Relaxed structures from a DFT study of C on O's site next to Ge on Zr's site in ZrO2 (P21/c); on the O site with 3 Zr at 2.05 to 2.16 Å

They can include metastable forms, forms that only their symmetry keeps from distorting, and reference structures, such as a clean host or a free molecule. Many lattices were held, and may come from another functional. Learned potentials proposed many of the starting structures, and made any amorphous part.

A supercell with the defect (1 C, 1 Ge, 95 O and 47 Zr atoms, charge +2), relaxed in r2SCAN:
144
Lattice="-4.2917 -10.4497 -5.2508 4.2917 -10.4497 5.2508 -11.1685 5.2249 5.2802" pbc="T T T"
Zr -3.366 -10.313 -3.696
O -4.939 -9.111 -2.82
O -4.515 -6.548 -2.488
O -4.494 -11.799 -2.449
O -2.606 -14.734 -1.851
O -7.761 -9.547 -1.852
O -2.589 -4.274 -1.878
O -2.611 -9.559 -1.833
Zr -6.062 -10.657 -1.522
Zr -6.094 -5.454 -1.489
Zr -3.808 -13.283 -1.064
Zr -8.978 -8.062 -1.093
Zr -3.807 -8.058 -1.118
O -2.103 -12.157 -0.762
O -7.256 -12.149 -0.803
O -7.271 -6.941 -0.774
O -2.114 -6.924 -0.773
O -2.212 -17.242 -0.698
O -12.439 -6.93 -0.739
O -0.593 -19.557 -0.344
O -5.389 -14.401 -0.099
O -0.235 -14.403 -0.111
O -10.545 -9.182 -0.099
O -5.368 -9.173 -0.143
O -0.236 -9.186 -0.11
O -10.567 -3.961 -0.091
O -0.231 -3.979 -0.109
O -5.382 -3.946 -0.128
O -4.922 -11.716 0.149
O -10.074 -6.509 0.139
O -4.923 -6.488 0.13
O -13.513 -3.543 0.741
O -3.007 -3.458 0.688
O -3.045 -13.964 0.822
O -8.184 -8.755 0.783
O -3.024 -8.742 0.79
O -8.203 -3.511 0.805
Zr -6.497 -12.839 1.108
Zr -1.34 -12.842 1.109
Zr -11.625 -7.631 1.134
Zr -6.488 -7.618 1.116
Zr -1.333 -7.616 1.113
Zr -11.693 -2.431 1.117
Zr -6.497 -2.386 1.112
Zr -1.396 -17.993 1.153
Zr -1.277 -2.442 1.186
Zr 0.902 -15.475 1.507
Zr 0.908 -10.258 1.469
Zr -9.401 -10.224 1.53
Zr -4.234 -10.228 1.523
Zr -9.406 -5.01 1.537
Zr -4.237 -4.992 1.506
Zr 0.918 -5.024 1.534
Zr -4.248 0.219 1.524
Zr -4.285 -15.429 1.561
O -2.498 -0.891 1.744
O -7.705 -11.373 1.847
O -2.492 -11.326 1.848
O -7.694 -6.137 1.849
O -2.544 -6.115 1.83
O -2.591 -16.569 1.897
O -12.851 -6.165 1.898
O -7.695 -0.917 1.851
O -5.84 -14.322 2.531
O -0.678 -14.334 2.518
O -10.971 -9.1 2.534
O -5.801 -9.11 2.504
O -11.01 -3.903 2.52
O -5.813 -3.882 2.488
O -0.663 -3.88 2.531
O -5.827 1.338 2.526
O -0.503 -9.1 2.562
O -5.343 -1.335 2.738
O -5.37 -17.01 2.763
O -5.34 -11.78 2.764
O -0.138 -11.776 2.775
O -10.506 -11.717 2.769
O -10.497 -6.565 2.769
O -5.338 -6.547 2.759
O -0.238 -6.526 2.769
O -10.526 -1.376 2.76
O -8.614 -14.765 3.421
O -3.496 -14.757 3.445
O -8.602 -9.521 3.398
O -3.44 -9.515 3.41
O -8.641 -4.322 3.422
O -3.453 -4.264 3.354
O -8.62 0.89 3.419
O 1.94 -9.298 3.489
Zr -6.918 -10.673 3.724
Zr -1.758 -10.659 3.748
Zr -6.923 -5.441 3.739
Zr -1.81 -5.416 3.745
Zr -12.066 -0.238 3.749
Zr -6.912 -0.226 3.74
Zr -6.936 -15.905 3.756
Zr -12.086 -10.655 3.766
Zr -12.062 -5.451 3.767
C 3.009 -9.755 4.024
Zr -9.811 -13.255 4.084
Zr 0.405 -13.338 4.111
Zr -4.67 -8.052 4.146
Zr -4.686 -2.825 4.142
Zr -4.697 -13.272 4.175
Zr -9.83 -8.074 4.154
Zr 0.387 -7.913 4.238
Zr -9.833 -2.84 4.166
Zr -9.793 2.337 4.194
O -8.139 -12.173 4.454
O -2.967 -12.144 4.471
O -8.146 -6.911 4.503
O -2.989 -6.908 4.487
O -8.141 -1.701 4.475
O -6.246 -9.189 5.122
O -6.246 -3.954 5.102
O -1.118 -9.166 5.15
O -10.97 -11.761 5.396
O -5.83 -11.742 5.396
O -0.589 -11.725 5.355
O -10.925 -6.494 5.399
O -5.793 -6.51 5.413
O -0.668 -6.484 5.403
O -10.931 -1.294 5.409
O -5.774 -1.274 5.372
O -10.93 3.89 5.494
O -9.03 -8.827 6.004
O -3.925 -8.762 6.045
O 1.211 -8.707 6.042
O -3.89 -3.558 6.01
O -9.03 -3.575 6.067
O -9.031 1.66 6.063
Zr -7.333 -7.697 6.311
Zr -2.248 -7.625 6.399
Zr -7.342 -2.378 6.358
Zr -5.118 -10.264 6.78
Zr -5.135 -4.979 6.792
O -8.601 -11.417 7.125
O -3.463 -6.175 7.146
O -8.672 -6.284 7.178
O -8.59 -0.957 7.156
O -6.563 -3.761 7.694
O -6.683 -9.177 7.758
O -6.371 -6.661 8.084
Ge -8.042 -6.441 8.964
